Relaxed structures: Pm-3m K3OI(100) on Fm-3m CaS(100)

5 cells of K3OI(100) on 9 of CaS(100), with [02-1] along [011]; the film is strained by +2.5% and +2.5% in the plane and −0.8% along its normal. The learned potential PET-MAD placed the film on the substrate, for up to three pairs of terminations. DFT then relaxed up to 6 Å on each side of the interface, with the rest of the substrate held and the rest of the film rigid, and the same atoms of each slab alone.

The interface (63 Ca, 20 I, 60 K, 20 O and 63 S atoms), relaxed in r2SCAN+rVV10:
226
Lattice="12.0579 0 0 0 12.0579 0 0 0 51.2" pbc="T T F"
S 2.013 2.008 6.544
S 6.032 2.008 6.544
S 10.051 2.008 6.544
S 2.013 6.027 6.544
S 6.032 6.027 6.544
S 10.051 6.027 6.544
S 2.013 10.046 6.544
S 6.032 10.046 6.544
S 10.051 10.046 6.544
Ca 0.003 4.017 6.625
Ca 4.023 4.017 6.625
Ca 8.042 4.017 6.625
Ca 0.003 8.036 6.625
Ca 4.023 8.036 6.625
Ca 8.042 8.036 6.625
Ca 0.003 12.055 6.625
Ca 4.023 12.055 6.625
Ca 8.042 12.055 6.625
S 0 -0.001 9.418
S 4.02 -0.001 9.418
S 8.039 -0.001 9.418
Ca 2.012 2.009 9.384
Ca 6.031 2.009 9.384
Ca 10.05 2.009 9.384
S 0 4.019 9.418
S 4.02 4.019 9.418
S 8.039 4.019 9.418
Ca 2.012 6.028 9.384
Ca 6.031 6.028 9.384
Ca 10.05 6.028 9.384
S 0 8.038 9.418
S 4.02 8.038 9.418
S 8.039 8.038 9.418
Ca 2.012 10.047 9.384
Ca 6.031 10.047 9.384
Ca 10.05 10.047 9.384
Ca 0 0 12.241
Ca 4.019 0 12.241
Ca 8.039 0 12.241
S 2.01 2.01 12.241
S 6.029 2.01 12.241
S 10.048 2.01 12.241
Ca 0 4.019 12.241
Ca 4.019 4.019 12.241
Ca 8.039 4.019 12.241
S 2.01 6.029 12.241
S 6.029 6.029 12.241
S 10.048 6.029 12.241
Ca 0 8.039 12.241
Ca 4.019 8.039 12.241
Ca 8.039 8.039 12.241
S 2.01 10.048 12.241
S 6.029 10.048 12.241
S 10.048 10.048 12.241
S 0 0 15.083
S 4.019 0 15.083
S 8.039 0 15.083
Ca 2.01 2.01 15.083
Ca 6.029 2.01 15.083
Ca 10.048 2.01 15.083
S 0 4.019 15.083
S 4.019 4.019 15.083
S 8.039 4.019 15.083
Ca 2.01 6.029 15.083
Ca 6.029 6.029 15.083
Ca 10.048 6.029 15.083
S 0 8.039 15.083
S 4.019 8.039 15.083
S 8.039 8.039 15.083
Ca 2.01 10.048 15.083
Ca 6.029 10.048 15.083
Ca 10.048 10.048 15.083
Ca 0 0 17.925
Ca 4.019 0 17.925
Ca 8.039 0 17.925
S 2.01 2.01 17.925
S 6.029 2.01 17.925
S 10.048 2.01 17.925
Ca 0 4.019 17.925
Ca 4.019 4.019 17.925
Ca 8.039 4.019 17.925
S 2.01 6.029 17.925
S 6.029 6.029 17.925
S 10.048 6.029 17.925
Ca 0 8.039 17.925
Ca 4.019 8.039 17.925
Ca 8.039 8.039 17.925
S 2.01 10.048 17.925
S 6.029 10.048 17.925
S 10.048 10.048 17.925
S 4.008 0.011 20.696
Ca 6.033 1.981 20.741
S 8.046 4.009 20.673
Ca 10.045 6.03 20.709
S 8.048 8.048 20.714
S 12.049 8.05 20.667
Ca 2.022 10.06 20.742
S 0.009 0.013 20.839
Ca 10.068 1.94 20.835
Ca 1.993 2.052 20.816
S 4.048 4.002 20.8
S 12.026 4.029 20.813
Ca 2.086 6.003 20.781
Ca 5.95 6.042 20.79
S 4.012 8.043 20.778
Ca 6.021 10.04 20.755
Ca 10.056 10.129 20.803
S 8.054 12.044 20.816
Ca 7.974 3.948 23.28
Ca 0.081 8.087 23.275
Ca 8.005 8.068 23.385
Ca 4.032 12.049 23.35
S 6.077 1.909 23.573
Ca 12.019 4.161 23.627
S 1.957 6.067 23.603
S 9.966 6.087 23.552
S 5.956 9.992 23.574
S 2.02 10.084 23.581
S 2.044 2.091 23.679
S 6.162 6.013 23.738
S 10.126 9.903 23.895
S 9.993 2.13 23.984
Ca 4.176 3.909 24.092
Ca 3.914 8.042 24.095
Ca 0.169 0.083 24.151
Ca 7.979 11.882 24.172
K 9.125 4.557 26.193
K 10.837 7.423 26.216
O 4.405 3.696 26.29
O 3.765 8.069 26.333
O 7.704 11.611 26.334
O 0.508 0.193 26.363
K 1.991 5.687 26.53
K 5.95 9.703 26.537
K 6.387 1.705 26.554
K 2.688 1.872 26.625
K 5.293 6.022 26.606
K 2.033 10.103 26.575
K 11.539 2.526 26.663
O 11.469 5.065 26.673
K 10.186 11.295 26.706
K 5.401 3.408 29.137
I 7.295 6.917 29.114
K 3.361 8.029 29.056
K 7.936 10.766 29.072
I 4.361 11.73 29.13
K 0.77 0.571 29.156
I 9.179 2.126 29.216
K 10.818 5.503 29.187
I 11.74 9.16 29.221
I 2.077 4.294 29.547
O 0.865 0.815 31.719
K 6.894 0.815 31.719
K 3.276 2.021 31.719
O 5.688 3.227 31.719
K 11.717 3.227 31.719
K 8.1 4.433 31.719
K 4.482 5.638 31.719
O 10.511 5.638 31.719
K 0.865 6.844 31.719
O 3.276 8.05 31.719
K 9.305 8.05 31.719
K 5.688 9.256 31.719
K 2.071 10.461 31.719
O 8.1 10.461 31.719
K 10.511 11.667 31.719
K 0.865 0.815 34.327
I 9.305 2.021 34.327
K 5.688 3.227 34.327
I 2.071 4.433 34.327
K 10.511 5.638 34.327
I 6.894 6.844 34.327
K 3.276 8.05 34.327
I 11.717 9.256 34.327
K 8.1 10.461 34.327
I 4.482 11.667 34.327
O 0.865 0.815 36.934
K 6.894 0.815 36.934
K 3.276 2.021 36.934
O 5.688 3.227 36.934
K 11.717 3.227 36.934
K 8.1 4.433 36.934
K 4.482 5.638 36.934
O 10.511 5.638 36.934
K 0.865 6.844 36.934
O 3.276 8.05 36.934
K 9.305 8.05 36.934
K 5.688 9.256 36.934
K 2.071 10.461 36.934
O 8.1 10.461 36.934
K 10.511 11.667 36.934
K 0.865 0.815 39.542
I 9.305 2.021 39.542
K 5.688 3.227 39.542
I 2.071 4.433 39.542
K 10.511 5.638 39.542
I 6.894 6.844 39.542
K 3.276 8.05 39.542
I 11.717 9.256 39.542
K 8.1 10.461 39.542
I 4.482 11.667 39.542
K 6.886 0.808 42.105
K 3.288 2.025 42.11
K 11.71 3.219 42.105
K 8.111 4.436 42.11
K 4.475 5.631 42.105
K 0.876 6.848 42.11
K 9.298 8.043 42.105
K 5.699 9.26 42.11
K 2.063 10.454 42.105
K 10.522 11.671 42.11
O 0.866 0.814 42.172
O 5.689 3.226 42.172
O 10.512 5.638 42.172
O 3.277 8.049 42.172
O 8.1 10.461 42.172
I 9.303 2.016 44.537
I 2.068 4.428 44.537
I 6.891 6.839 44.537
I 11.714 9.251 44.537
I 4.479 11.662 44.537
K 0.867 0.81 44.67
K 5.69 3.221 44.67
K 10.513 5.633 44.67
K 3.278 8.045 44.67
K 8.101 10.456 44.67

The strained slab of Pm-3m K3OI(100) alone (20 I, 60 K and 20 O atoms), relaxed in r2SCAN+rVV10:
100
Lattice="12.0579 0 0 0 12.0579 0 0 0 32" pbc="T T F"
K 6.884 0.817 6.894
K 3.275 2.022 6.89
K 11.707 3.228 6.894
K 8.098 4.433 6.89
K 4.472 5.64 6.894
K 0.863 6.845 6.89
K 9.295 8.052 6.894
K 5.686 9.256 6.89
K 2.06 10.463 6.894
K 10.509 11.668 6.89
O 0.86 0.815 7.006
O 5.684 3.227 7.006
O 10.507 5.638 7.006
O 3.272 8.05 7.006
O 8.095 10.462 7.006
I 9.304 2.022 9.5
I 2.069 4.434 9.5
I 6.892 6.845 9.5
I 11.715 9.257 9.5
I 4.481 11.668 9.5
K 0.858 0.819 9.566
K 5.682 3.231 9.566
K 10.505 5.642 9.566
K 3.27 8.054 9.566
K 8.093 10.465 9.566
O 0.861 0.822 12.159
K 6.89 0.822 12.159
K 3.273 2.028 12.159
O 5.684 3.234 12.159
K 11.713 3.234 12.159
K 8.096 4.44 12.159
K 4.478 5.645 12.159
O 10.507 5.645 12.159
K 0.861 6.851 12.159
O 3.273 8.057 12.159
K 9.302 8.057 12.159
K 5.684 9.263 12.159
K 2.067 10.468 12.159
O 8.096 10.468 12.159
K 10.507 11.674 12.159
K 0.861 0.822 14.767
I 9.302 2.028 14.767
K 5.684 3.234 14.767
I 2.067 4.44 14.767
K 10.507 5.645 14.767
I 6.89 6.851 14.767
K 3.273 8.057 14.767
I 11.713 9.263 14.767
K 8.096 10.468 14.767
I 4.478 11.674 14.767
O 0.861 0.822 17.374
K 6.89 0.822 17.374
K 3.273 2.028 17.374
O 5.684 3.234 17.374
K 11.713 3.234 17.374
K 8.096 4.44 17.374
K 4.478 5.645 17.374
O 10.507 5.645 17.374
K 0.861 6.851 17.374
O 3.273 8.057 17.374
K 9.302 8.057 17.374
K 5.684 9.263 17.374
K 2.067 10.468 17.374
O 8.096 10.468 17.374
K 10.507 11.674 17.374
K 0.861 0.822 19.982
I 9.302 2.028 19.982
K 5.684 3.234 19.982
I 2.067 4.44 19.982
K 10.507 5.645 19.982
I 6.89 6.851 19.982
K 3.273 8.057 19.982
I 11.713 9.263 19.982
K 8.096 10.468 19.982
I 4.478 11.674 19.982
K 6.882 0.815 22.545
K 3.284 2.032 22.55
K 11.706 3.226 22.545
K 8.107 4.444 22.55
K 4.471 5.638 22.545
K 0.872 6.855 22.55
K 9.294 8.05 22.545
K 5.695 9.267 22.55
K 2.059 10.461 22.545
K 10.518 11.678 22.55
O 0.862 0.821 22.612
O 5.685 3.233 22.612
O 10.508 5.645 22.612
O 3.273 8.056 22.612
O 8.096 10.468 22.612
I 9.299 2.023 24.977
I 2.064 4.434 24.977
I 6.887 6.846 24.977
I 11.71 9.258 24.977
I 4.476 11.669 24.977
K 0.863 0.817 25.11
K 5.686 3.228 25.11
K 10.509 5.64 25.11
K 3.274 8.052 25.11
K 8.097 10.463 25.11

The interface (63 Ca, 20 I, 60 K, 20 O and 63 S atoms), relaxed in r2SCAN+rVV10:
226
Lattice="12.0579 0 0 0 12.0579 0 0 0 51.84" pbc="T T F"
S 2.013 2.008 6.61
S 6.032 2.008 6.61
S 10.051 2.008 6.61
S 2.013 6.027 6.61
S 6.032 6.027 6.61
S 10.051 6.027 6.61
S 2.013 10.046 6.61
S 6.032 10.046 6.61
S 10.051 10.046 6.61
Ca 0.003 4.017 6.691
Ca 4.023 4.017 6.691
Ca 8.042 4.017 6.691
Ca 0.003 8.036 6.691
Ca 4.023 8.036 6.691
Ca 8.042 8.036 6.691
Ca 0.003 12.055 6.691
Ca 4.023 12.055 6.691
Ca 8.042 12.055 6.691
Ca 2.012 2.009 9.45
Ca 6.031 2.009 9.45
Ca 10.05 2.009 9.45
Ca 2.012 6.028 9.45
Ca 6.031 6.028 9.45
Ca 10.05 6.028 9.45
Ca 2.012 10.047 9.45
Ca 6.031 10.047 9.45
Ca 10.05 10.047 9.45
S 0 -0.001 9.485
S 4.02 -0.001 9.485
S 8.039 -0.001 9.485
S 0 4.019 9.485
S 4.02 4.019 9.485
S 8.039 4.019 9.485
S 0 8.038 9.485
S 4.02 8.038 9.485
S 8.039 8.038 9.485
Ca 0 0 12.307
Ca 4.019 0 12.307
Ca 8.039 0 12.307
S 2.01 2.01 12.307
S 6.029 2.01 12.307
S 10.048 2.01 12.307
Ca 0 4.019 12.307
Ca 4.019 4.019 12.307
Ca 8.039 4.019 12.307
S 2.01 6.029 12.307
S 6.029 6.029 12.307
S 10.048 6.029 12.307
Ca 0 8.039 12.307
Ca 4.019 8.039 12.307
Ca 8.039 8.039 12.307
S 2.01 10.048 12.307
S 6.029 10.048 12.307
S 10.048 10.048 12.307
S 0 0 15.149
S 4.019 0 15.149
S 8.039 0 15.149
Ca 2.01 2.01 15.149
Ca 6.029 2.01 15.149
Ca 10.048 2.01 15.149
S 0 4.019 15.149
S 4.019 4.019 15.149
S 8.039 4.019 15.149
Ca 2.01 6.029 15.149
Ca 6.029 6.029 15.149
Ca 10.048 6.029 15.149
S 0 8.039 15.149
S 4.019 8.039 15.149
S 8.039 8.039 15.149
Ca 2.01 10.048 15.149
Ca 6.029 10.048 15.149
Ca 10.048 10.048 15.149
Ca 0 0 17.991
Ca 4.019 0 17.991
Ca 8.039 0 17.991
S 2.01 2.01 17.991
S 6.029 2.01 17.991
S 10.048 2.01 17.991
Ca 0 4.019 17.991
Ca 4.019 4.019 17.991
Ca 8.039 4.019 17.991
S 2.01 6.029 17.991
S 6.029 6.029 17.991
S 10.048 6.029 17.991
Ca 0 8.039 17.991
Ca 4.019 8.039 17.991
Ca 8.039 8.039 17.991
S 2.01 10.048 17.991
S 6.029 10.048 17.991
S 10.048 10.048 17.991
S 4.023 -0.001 20.766
S 12.051 0.025 20.85
Ca 2.021 2.026 20.831
Ca 6.04 2.006 20.837
S 0 4.009 20.803
S 8.024 4.025 20.795
Ca 10.052 6.028 20.786
S 0.008 8.037 20.806
S 8.046 8.052 20.801
Ca 6.028 10.036 20.837
Ca 1.993 10.056 20.828
Ca 10.029 1.996 20.853
S 4.038 4.03 20.859
Ca 2.026 6.016 20.857
Ca 6.01 6.051 20.853
S 3.999 8.039 20.855
Ca 10.063 10.071 20.857
S 8.041 12.043 20.863
Ca 12.033 3.999 23.547
Ca 8.016 4.059 23.528
S 10.052 6.016 23.545
Ca 8.082 8.048 23.542
Ca 4.022 12.05 23.459
Ca 0.006 8.012 23.556
S 1.97 10.103 23.647
Ca 0.024 0.079 23.688
S 2.066 2.035 23.657
S 6.049 1.974 23.679
S 9.992 2.044 23.744
Ca 4.084 4.009 23.723
S 6.054 6.097 23.742
Ca 3.951 8.077 23.703
S 5.993 10.014 23.675
Ca 8.011 12.006 23.734
S 1.984 5.989 23.763
S 10.1 10.036 23.76
K 8.954 2.578 27.044
K 6.37 7.372 27.04
K 3.988 0.281 27.071
I 0.32 1.275 27.121
I 5.027 3.882 27.105
K 1.624 5.175 27.053
I 2.954 8.579 27.119
K 11.129 9.887 27.05
I 7.683 11.241 27.107
I 10.029 6.309 27.295
O 3.998 0.238 29.536
K 10.032 0.232 29.629
K 6.404 1.485 29.562
K 2.737 2.641 29.572
O 8.822 2.652 29.552
K 11.237 3.859 29.595
O 1.58 5.057 29.566
K 7.611 5.051 29.578
K 4.004 6.258 29.628
K 0.385 7.479 29.607
O 6.411 7.47 29.552
K 8.811 8.689 29.598
K 5.241 9.89 29.555
O 11.235 9.88 29.564
K 1.597 11.042 29.561
K 3.998 0.239 32.166
I 0.38 1.445 32.166
K 8.821 2.65 32.166
I 5.203 3.856 32.166
K 1.586 5.062 32.166
I 10.027 6.268 32.166
K 6.409 7.473 32.166
I 2.792 8.679 32.166
K 11.232 9.885 32.166
I 7.615 11.091 32.166
O 3.998 0.239 34.773
K 10.027 0.239 34.773
K 6.409 1.445 34.773
K 2.792 2.65 34.773
O 8.821 2.65 34.773
K 11.232 3.856 34.773
O 1.586 5.062 34.773
K 7.615 5.062 34.773
K 3.998 6.268 34.773
K 0.38 7.473 34.773
O 6.409 7.473 34.773
K 8.821 8.679 34.773
K 5.203 9.885 34.773
O 11.232 9.885 34.773
K 1.586 11.091 34.773
K 3.998 0.239 37.381
I 0.38 1.445 37.381
K 8.821 2.65 37.381
I 5.203 3.856 37.381
K 1.586 5.062 37.381
I 10.027 6.268 37.381
K 6.409 7.473 37.381
I 2.792 8.679 37.381
K 11.232 9.885 37.381
I 7.615 11.091 37.381
O 3.998 0.239 39.989
K 10.027 0.239 39.989
K 6.409 1.445 39.989
K 2.792 2.65 39.989
O 8.821 2.65 39.989
K 11.232 3.856 39.989
O 1.586 5.062 39.989
K 7.615 5.062 39.989
K 3.998 6.268 39.989
K 0.38 7.473 39.989
O 6.409 7.473 39.989
K 8.821 8.679 39.989
K 5.203 9.885 39.989
O 11.232 9.885 39.989
K 1.586 11.091 39.989
K 3.989 0.231 42.582
I 0.383 1.438 42.649
K 8.812 2.643 42.582
I 5.207 3.85 42.649
K 1.577 5.054 42.582
I 10.03 6.261 42.649
K 6.4 7.466 42.582
I 2.795 8.673 42.649
K 11.224 9.878 42.582
I 7.618 11.085 42.649
O 3.998 0.231 45.142
O 8.822 2.643 45.142
O 1.587 5.054 45.142
O 6.41 7.466 45.142
O 11.233 9.878 45.142
K 10.023 0.232 45.256
K 6.412 1.437 45.258
K 2.788 2.643 45.256
K 11.235 3.848 45.258
K 7.611 5.055 45.256
K 4 6.26 45.258
K 0.377 7.466 45.256
K 8.823 8.671 45.258
K 5.2 9.878 45.256
K 1.589 11.083 45.258

The strained slab of Pm-3m K3OI(100) alone (20 I, 60 K and 20 O atoms), relaxed in r2SCAN+rVV10:
100
Lattice="12.0579 0 0 0 12.0579 0 0 0 32" pbc="T T F"
K 3.992 0.244 6.899
K 8.816 2.655 6.899
K 1.581 5.067 6.899
K 6.404 7.479 6.899
K 11.227 9.89 6.899
I 0.375 1.452 7.016
I 5.198 3.863 7.016
I 10.021 6.275 7.016
I 2.787 8.687 7.016
I 7.61 11.098 7.016
K 10.02 0.247 9.449
O 3.995 0.251 9.392
K 6.409 1.456 9.448
K 2.785 2.658 9.449
O 8.819 2.662 9.392
K 11.232 3.867 9.448
O 1.584 5.074 9.392
K 7.608 5.07 9.449
K 3.998 6.279 9.448
K 0.373 7.481 9.449
O 6.407 7.485 9.392
K 8.821 8.69 9.448
K 5.196 9.893 9.449
O 11.23 9.897 9.392
K 1.586 11.102 9.448
K 3.994 0.251 12.009
I 0.377 1.457 12.009
K 8.817 2.663 12.009
I 5.2 3.869 12.009
K 1.582 5.074 12.009
I 10.023 6.28 12.009
K 6.405 7.486 12.009
I 2.788 8.692 12.009
K 11.229 9.898 12.009
I 7.611 11.103 12.009
O 3.994 0.251 14.617
K 10.023 0.251 14.617
K 6.405 1.457 14.617
K 2.788 2.663 14.617
O 8.817 2.663 14.617
K 11.229 3.869 14.617
O 1.582 5.074 14.617
K 7.611 5.074 14.617
K 3.994 6.28 14.617
K 0.377 7.486 14.617
O 6.405 7.486 14.617
K 8.817 8.692 14.617
K 5.2 9.898 14.617
O 11.229 9.898 14.617
K 1.582 11.103 14.617
K 3.994 0.251 17.224
I 0.377 1.457 17.224
K 8.817 2.663 17.224
I 5.2 3.869 17.224
K 1.582 5.074 17.224
I 10.023 6.28 17.224
K 6.405 7.486 17.224
I 2.788 8.692 17.224
K 11.229 9.898 17.224
I 7.611 11.103 17.224
O 3.994 0.251 19.831
K 10.023 0.251 19.831
K 6.405 1.457 19.831
K 2.788 2.663 19.831
O 8.817 2.663 19.831
K 11.229 3.869 19.831
O 1.582 5.074 19.831
K 7.611 5.074 19.831
K 3.994 6.28 19.831
K 0.377 7.486 19.831
O 6.405 7.486 19.831
K 8.817 8.692 19.831
K 5.2 9.898 19.831
O 11.229 9.898 19.831
K 1.582 11.103 19.831
K 3.985 0.244 22.425
K 8.808 2.655 22.425
K 1.574 5.067 22.425
K 6.397 7.479 22.425
K 11.22 9.89 22.425
I 0.38 1.451 22.492
I 5.203 3.862 22.492
I 10.026 6.274 22.492
I 2.791 8.686 22.492
I 7.614 11.097 22.492
O 3.995 0.244 24.985
O 8.818 2.655 24.985
O 1.583 5.067 24.985
O 6.406 7.479 24.985
O 11.229 9.89 24.985
K 10.019 0.244 25.099
K 6.408 1.449 25.101
K 2.785 2.656 25.099
K 11.231 3.861 25.101
K 7.608 5.067 25.099
K 3.997 6.272 25.101
K 0.373 7.479 25.099
K 8.82 8.684 25.101
K 5.196 9.89 25.099
K 1.585 11.095 25.101
